Relaxed surfaces of PdBi (P63/mmc)

Miller indices refer to the conventional cell with roughly a = 4.3 Å, c = 5.7 Å. A slab's termination, or an adsorbate's site, needn't be the most stable one. Unless it was free, the lattice is the bulk crystal's, which may come from another functional.

A (10-10) slab (6 Bi and 6 Pd atoms), relaxed in r2SCAN:
12
Lattice="4.2645 0 0 0 5.7476 0 0 0 24.3083" pbc="T T F"
Bi 0 4.311 7.415
Pd 2.132 2.897 8.553
Pd 2.132 5.724 8.553
Bi 0 1.437 9.609
Bi 2.132 4.311 10.985
Pd 0 0 12.154
Pd 0 2.874 12.154
Bi 2.132 1.437 13.324
Bi 0 4.311 14.7
Pd 2.132 0.023 15.755
Pd 2.132 2.85 15.755
Bi 0 1.437 16.893

A (10-10) slab with H added as an adsorbate (12 Bi, 1 H and 12 Pd atoms), relaxed in r2SCAN with the first 14 atoms held:
25
Lattice="4.2645 5.7476 0 -4.2645 5.7476 0 0 0 24.3083" pbc="T T F"
Bi 0 4.311 6.165
Bi 0 10.058 6.165
Pd -2.132 2.897 7.303
Pd 2.132 2.897 7.303
Pd -2.132 5.724 7.303
Pd 2.132 5.724 7.303
Bi 0 1.437 8.359
Bi 0 7.184 8.359
Bi -2.132 4.311 9.735
Bi 2.132 4.311 9.735
Pd 0 0 10.904
Pd 0 2.874 10.904
Pd 0 5.748 10.904
Pd 0 8.621 10.904
Bi -2.132 7.177 12.084
Bi 2.132 7.189 12.084
Bi 0.044 4.308 13.426
Bi -0.043 10.055 13.427
Pd 2.133 5.809 14.522
Pd -2.133 8.549 14.521
Pd -2.13 2.882 14.602
Pd -2.131 5.728 14.604
H -2.131 4.304 15.594
Bi 0.001 1.431 15.694
Bi 0.001 7.182 15.693

A (10-10) slab with CO added as an adsorbate (12 Bi, 1 C, 1 O and 12 Pd atoms), relaxed in r2SCAN with the first 14 atoms held:
26
Lattice="4.2645 5.7476 0 -4.2645 5.7476 0 0 0 24.3083" pbc="T T F"
Bi 0 4.311 6.165
Bi 0 10.058 6.165
Pd -2.132 2.897 7.303
Pd 2.132 2.897 7.303
Pd -2.132 5.724 7.303
Pd 2.132 5.724 7.303
Bi 0 1.437 8.359
Bi 0 7.184 8.359
Bi -2.132 4.311 9.735
Bi 2.132 4.311 9.735
Pd 0 0 10.904
Pd 0 2.874 10.904
Pd 0 5.748 10.904
Pd 0 8.621 10.904
Bi -2.132 7.16 12.11
Bi 2.132 7.209 12.11
Bi 0.097 4.311 13.413
Bi -0.092 10.058 13.411
Pd 2.135 5.841 14.556
Pd -2.129 8.528 14.556
Pd -2.131 2.927 14.675
Pd -2.131 5.694 14.675
Bi 0.003 1.438 15.752
Bi 0.003 7.183 15.752
C -2.131 4.311 16.169
O -2.132 4.311 17.332

A (10-10) slab with CO added as an adsorbate (12 Bi, 1 C, 1 O and 12 Pd atoms), relaxed in r2SCAN with the first 14 atoms held:
26
Lattice="4.2645 5.7476 0 -4.2645 5.7476 0 0 0 24.3083" pbc="T T F"
Bi 0 4.311 6.165
Bi 0 10.058 6.165
Pd -2.132 2.897 7.303
Pd 2.132 2.897 7.303
Pd -2.132 5.724 7.303
Pd 2.132 5.724 7.303
Bi 0 1.437 8.359
Bi 0 7.184 8.359
Bi -2.132 4.311 9.735
Bi 2.132 4.311 9.735
Pd 0 0 10.904
Pd 0 2.874 10.904
Pd 0 5.748 10.904
Pd 0 8.621 10.904
Bi 2.132 7.194 12.03
Bi -2.132 7.138 12.177
Bi 0.05 4.446 13.427
Bi -0.05 10.194 13.427
Pd -2.132 2.995 14.31
Pd 2.132 2.914 14.501
Pd 2.132 5.905 14.544
Pd -2.132 5.835 14.84
Bi -0.094 1.699 15.679
Bi 0.094 7.447 15.679
C -2.132 5.022 16.58
O -2.132 4.622 17.652
